Relaxed structures from a DFT study of these cases:
- butyl(dimethylamino)dimethylsilane adsorbed on amorphous HfO2 with 6.7 OH per nm²
- the reaction O-H* + SiMe2(nBu)(NMe2) → O-SiMe2(nBu)* + HNMe2 (SiMe2(nBu)(NMe2) = butyl(dimethylamino)dimethylsilane) on amorphous HfO2 with 6.7 OH per nm²
- the reaction SiMe2(nBu)(NMe2) → SiMe2(nBu)* + NMe2* (SiMe2(nBu)(NMe2) = butyl(dimethylamino)dimethylsilane) on amorphous HfO2 with 6.7 OH per nm²

They can include metastable forms and reference structures, such as a clean host or a free molecule. Learned potentials proposed many of the starting structures, and made any amorphous part.

A slab (C6H28Hf28O63Si), relaxed in r2SCAN+rVV10 with the first 49 atoms held:
126
Lattice="11.0452 0 0 -0.3012 10.8186 0 0 0 35" pbc="T T F"
H 3.936 6.808 6
O 4.146 7.474 6.655
H 0.503 1.544 7.021
H 2.618 3.776 7.006
O 1.034 0.885 7.479
O 1.971 3.436 7.627
H 6.892 8.544 7.691
O 1.544 9.102 7.87
O 9.528 8.735 8.066
Hf 3.057 7.979 8.209
H 4.377 10.627 8.22
O 2.018 6.307 8.3
O 4.565 9.685 8.312
O 6.901 8.256 8.61
Hf -0.088 9.996 8.558
O 10.165 4.413 8.75
Hf 2.333 1.742 8.914
O 4.261 1.958 8.916
Hf 1.026 4.792 8.981
H 6.879 6.044 8.958
O 9.872 0.572 9.287
O 6.962 5.309 9.578
O 7.57 2.533 9.751
Hf 8.725 8.243 9.782
O 1.72 0.124 9.932
Hf 5.617 9.168 10.042
O 1.548 3.061 10.13
Hf 8.717 4.309 10.109
O 3.958 7.954 10.117
Hf 5.618 2.347 10.356
O 9.403 6.454 10.39
O 10.53 9.066 10.431
O 5.564 0.263 10.567
Hf 8.797 1.012 10.78
O 7.66 9.826 10.836
O 0.983 5.385 10.872
O 5.046 4.194 10.951
O 6.887 7.56 10.973
O 9.74 2.813 11.216
Hf 6.206 5.764 11.69
O 1.466 8.172 11.661
Hf 0.732 10.249 11.7
Hf -0.152 6.857 11.828
Hf 0.517 3.438 11.92
O 7.726 4.499 11.956
O 4.279 2.08 12.061
O 6.846 1.814 12.203
Hf 3.387 7.977 12.179
O 5.192 9.052 12.168
O 9.961 0.164 12.26
O 0.984 1.478 12.34
O 4.174 6.114 12.33
O 2.8 10.177 12.548
Hf 5.148 0.299 12.634
O 10.296 5.04 12.593
Hf 7.382 8.699 12.745
Hf 4.027 4.002 12.77
O 9.406 8.092 12.788
O 2.088 3.882 13.164
O 6.734 6.884 13.466
O 6.685 10.462 13.49
Hf 7.487 3.126 13.607
O 5.779 4.243 13.601
O 0.453 9.906 13.729
O 0.391 6.874 13.917
Hf 10.789 1.063 13.989
O -0.071 3.156 14.219
O 3.02 8.115 14.243
O 8.86 1.723 14.253
O 4.422 0.179 14.531
Hf 10.228 5.153 14.578
Hf 10.155 8.593 14.748
O 8.29 4.691 14.802
O 7.942 8.762 14.829
Hf 2.25 10.089 14.759
H 5.82 4.837 14.917
O 3.215 5.214 15.018
Hf 7.912 0.13 15.14
O 1.57 1.231 15.073
O 6.574 1.885 15.126
Hf 1.862 3.324 15.159
O 3.906 2.869 15.27
Hf 7.417 6.689 15.372
Hf 1.929 6.808 15.375
O 9.628 10.514 15.386
O 9.457 6.837 15.618
O 0.752 5.05 15.815
O 5.906 5.27 15.841
O 0.994 8.622 15.861
Hf 4.925 1.347 16.093
O 3.108 10.684 16.702
O 6.218 10.655 16.664
H 10.122 2.579 16.78
Hf 4.194 4.682 16.789
O 6.599 7.652 16.921
H 6.114 9.714 16.912
O 2.359 3.609 17.245
O 2.937 6.445 17.179
H 2.504 10.72 17.449
H 6.01 7.142 17.502
H 7.726 2.99 17.586
H 1.685 4.204 17.595
H 10.182 1.08 17.702
O 4.964 2.768 17.691
C 10.351 2.159 17.767
H 0.369 2.309 17.963
H 3.182 6.933 17.969
H 7.847 1.46 18.431
O 4.977 5.629 18.407
C 7.991 2.542 18.553
C 9.468 2.795 18.831
H 9.651 3.875 18.88
H 5.753 5.291 18.861
H 5.907 0.069 19.057
Si 5.276 2.492 19.309
H 4.193 0.252 19.44
C 5.191 0.653 19.637
C 7.037 3.058 19.637
H 7.131 4.147 19.727
H 9.726 2.392 19.816
H 3.002 2.953 20.108
H 4.008 4.388 20.33
C 3.998 3.3 20.396
H 7.341 2.665 20.616
H 5.4 0.476 20.696
H 4.16 3.012 21.438

A slab (C8H35Hf28NO63Si), relaxed in r2SCAN+rVV10 with the first 49 atoms held:
136
Lattice="11.0452 0 0 -0.3012 10.8186 0 0 0 35" pbc="T T F"
H 3.936 6.808 6
O 4.146 7.474 6.655
H 0.503 1.544 7.021
H 2.618 3.776 7.005
O 1.034 0.885 7.479
O 1.971 3.436 7.627
H 6.892 8.544 7.691
O 1.544 9.102 7.87
O 9.528 8.735 8.066
Hf 3.057 7.979 8.209
H 4.377 10.627 8.22
O 2.018 6.307 8.3
O 4.565 9.685 8.312
O 6.901 8.256 8.61
Hf -0.088 9.996 8.558
O 10.165 4.413 8.75
Hf 2.333 1.742 8.914
O 4.261 1.958 8.916
Hf 1.026 4.792 8.981
H 6.879 6.044 8.958
O 9.872 0.572 9.287
O 6.962 5.309 9.578
O 7.57 2.533 9.751
Hf 8.725 8.243 9.782
O 1.72 0.124 9.932
Hf 5.617 9.168 10.042
O 1.548 3.061 10.13
Hf 8.717 4.309 10.109
O 3.958 7.954 10.117
Hf 5.618 2.347 10.356
O 9.403 6.454 10.39
O 10.53 9.066 10.431
O 5.564 0.263 10.567
Hf 8.797 1.012 10.78
O 7.66 9.826 10.836
O 0.983 5.385 10.872
O 5.046 4.194 10.951
O 6.887 7.56 10.973
O 9.74 2.813 11.216
Hf 6.206 5.764 11.69
O 1.466 8.172 11.661
Hf 0.732 10.249 11.7
Hf -0.152 6.857 11.828
Hf 0.517 3.438 11.92
O 7.726 4.499 11.956
O 4.279 2.08 12.061
O 6.846 1.814 12.203
Hf 3.387 7.977 12.179
O 5.192 9.052 12.168
O 9.939 0.169 12.27
O 0.963 1.476 12.341
O 4.182 6.114 12.343
O 2.789 10.18 12.528
Hf 5.148 0.301 12.63
O 10.297 5.037 12.587
Hf 7.384 8.688 12.75
Hf 4.038 3.998 12.809
O 9.4 8.097 12.82
O 2.089 3.869 13.146
O 6.77 6.86 13.446
O 6.7 10.449 13.497
Hf 7.478 3.116 13.603
O 5.795 4.277 13.653
O 0.439 9.912 13.727
O 0.426 6.863 13.899
Hf 10.766 1.063 13.992
O -0.069 3.162 14.233
O 3.029 8.133 14.236
O 8.847 1.73 14.304
O 4.41 0.175 14.5
Hf 10.299 5.158 14.571
O 8.318 4.731 14.786
Hf 10.19 8.601 14.763
Hf 2.246 10.105 14.753
H 5.769 5.012 14.919
O 7.874 8.694 14.909
O 3.205 5.193 14.974
O 1.549 1.231 15.058
O 6.55 1.855 15.072
Hf 1.877 3.322 15.149
Hf 7.857 0.12 15.172
O 3.901 2.862 15.2
Hf 7.528 6.616 15.314
Hf 2.005 6.817 15.396
O 9.583 10.494 15.38
O 9.534 6.824 15.612
O 0.793 5.071 15.841
O 5.873 5.474 15.844
O 0.985 8.626 15.852
Hf 4.905 1.338 16.079
O 3.091 10.715 16.652
O 6.115 10.666 16.674
Hf 4.2 4.706 16.793
O 3.23 6.673 17.065
H 5.748 9.85 17.142
O 2.402 3.588 17.219
O 5.12 2.842 17.516
H 3.802 7.389 17.479
H 2.668 10.549 17.498
N 7.418 7.185 17.551
H 7.932 9.229 17.564
H 1.723 4.08 17.692
H 9.308 8.108 17.727
H 6.441 7.468 17.8
H 7.202 5.117 17.967
C 8.271 8.297 18.008
H 8.863 5.764 18.109
O 5.015 8.529 18.086
C 7.804 5.962 18.291
H 5.381 2.99 18.429
O 4.812 5.139 18.628
H 7.175 0.13 18.979
H 4.622 5.963 19.082
H 8.216 8.399 19.095
H 3.756 0.373 19.263
H 2.299 9.834 19.265
H 7.65 6.096 19.365
Si 4.634 8.968 19.599
C 3.222 10.221 19.712
C 6.921 0.239 20.037
H 6.132 1.004 20.076
H 3.206 6.986 20.214
H 8.523 1.657 20.27
C 6.061 9.737 20.572
H 8.949 0.017 20.716
C 4.05 7.522 20.66
H 6.872 9.001 20.659
C 8.149 0.764 20.783
H 2.994 10.415 20.764
H 4.842 6.797 20.872
H 3.708 7.898 21.628
H 5.693 9.877 21.596
C 7.885 1.099 22.245
H 7.078 1.831 22.335
H 8.771 1.52 22.722
H 7.593 0.214 22.812

A slab (C8H35Hf28NO63Si), relaxed in r2SCAN+rVV10 with the first 49 atoms held:
136
Lattice="11.0452 0 0 -0.3012 10.8186 0 0 0 35" pbc="T T F"
H 3.936 6.808 6
O 4.146 7.474 6.655
H 0.503 1.544 7.021
H 2.618 3.776 7.006
O 1.034 0.885 7.479
O 1.971 3.436 7.627
H 6.892 8.544 7.691
O 1.544 9.102 7.87
O 9.528 8.735 8.066
Hf 3.057 7.979 8.209
H 4.377 10.627 8.22
O 2.018 6.307 8.3
O 4.565 9.685 8.312
O 6.901 8.256 8.61
Hf -0.088 9.996 8.558
O 10.165 4.413 8.75
Hf 2.333 1.742 8.914
O 4.261 1.958 8.916
Hf 1.026 4.792 8.981
H 6.879 6.044 8.958
O 9.872 0.572 9.287
O 6.962 5.309 9.578
O 7.57 2.533 9.751
Hf 8.725 8.243 9.782
O 1.72 0.124 9.932
Hf 5.617 9.168 10.042
O 1.548 3.061 10.13
Hf 8.717 4.309 10.109
O 3.958 7.954 10.117
Hf 5.618 2.347 10.356
O 9.403 6.454 10.39
O 10.53 9.066 10.431
O 5.564 0.263 10.567
Hf 8.797 1.012 10.78
O 7.66 9.826 10.836
O 0.983 5.385 10.872
O 5.046 4.194 10.951
O 6.887 7.56 10.973
O 9.74 2.813 11.216
Hf 6.206 5.764 11.69
O 1.466 8.172 11.661
Hf 0.732 10.249 11.7
Hf -0.152 6.857 11.828
Hf 0.517 3.438 11.92
O 7.726 4.499 11.956
O 4.279 2.08 12.061
O 6.846 1.814 12.203
Hf 3.387 7.977 12.179
O 5.192 9.052 12.168
O 9.96 0.159 12.248
O 0.987 1.475 12.332
O 4.178 6.114 12.335
O 2.794 10.161 12.543
Hf 5.192 0.303 12.639
O 10.286 5.044 12.581
Hf 4.031 3.994 12.771
O 9.389 8.093 12.79
Hf 7.37 8.73 12.772
O 2.089 3.895 13.153
O 6.725 6.896 13.473
Hf 7.476 3.112 13.619
O 5.777 4.238 13.615
O 6.684 10.473 13.574
O 0.445 9.893 13.718
O 0.372 6.87 13.918
Hf 10.773 1.055 13.964
O -0.083 3.156 14.175
O 3.005 8.108 14.247
O 8.85 1.709 14.262
O 4.385 0.205 14.496
Hf 10.207 5.152 14.562
Hf 10.136 8.576 14.737
Hf 2.243 10.076 14.727
O 8.27 4.684 14.8
O 7.944 8.759 14.87
H 5.81 4.788 14.969
O 3.191 5.224 15.026
O 1.547 1.229 15.063
Hf 1.845 3.314 15.135
O 6.571 1.9 15.173
Hf 7.947 0.159 15.281
O 3.882 2.874 15.257
Hf 7.38 6.674 15.363
Hf 1.905 6.804 15.377
O 9.662 10.499 15.371
O 9.427 6.821 15.625
O 0.721 5.04 15.803
O 5.89 5.228 15.888
O 0.965 8.608 15.861
Hf 4.892 1.314 16.072
H 9.246 3.097 16.505
H 10.639 1.984 16.589
O 6.073 10.589 16.632
O 3.087 10.652 16.678
Hf 4.135 4.667 16.798
O 6.45 7.657 16.847
H 5.934 9.637 16.812
C 9.789 2.391 17.138
O 2.281 3.584 17.232
O 2.891 6.436 17.196
H 0.376 10.576 17.196
H 5.89 7.14 17.447
H 2.455 10.714 17.402
N 8.881 1.299 17.536
H 7.233 2.6 17.548
O 4.853 2.762 17.639
H 1.603 4.191 17.553
H 8.303 9.03 17.559
H 10.181 2.937 18.007
H 3.092 6.903 18.011
H 10.499 8.106 18.143
C 0.525 0.128 18.209
C 7.751 1.934 18.238
H 8.48 6.561 18.224
H 0.985 1.115 18.307
H 10.756 5.602 18.371
O 4.879 5.515 18.489
C 8.714 9.256 18.546
Si 9.756 0.151 18.631
H 7.053 1.173 18.589
H 4.946 2.735 18.592
H 5.682 5.191 18.903
C 9.726 8.162 18.92
H 0.72 10.261 18.903
H 8.088 2.529 19.097
C 9.1 6.783 19.098
H 7.848 9.207 19.219
C 10.15 5.695 19.278
H 9.694 4.723 19.479
H 10.253 8.423 19.848
H 8.419 6.804 19.957
H 10.821 5.925 20.11
C 9.63 0.784 20.392
H 10.01 1.805 20.492
H 8.616 0.758 20.793
H 10.251 0.15 21.032
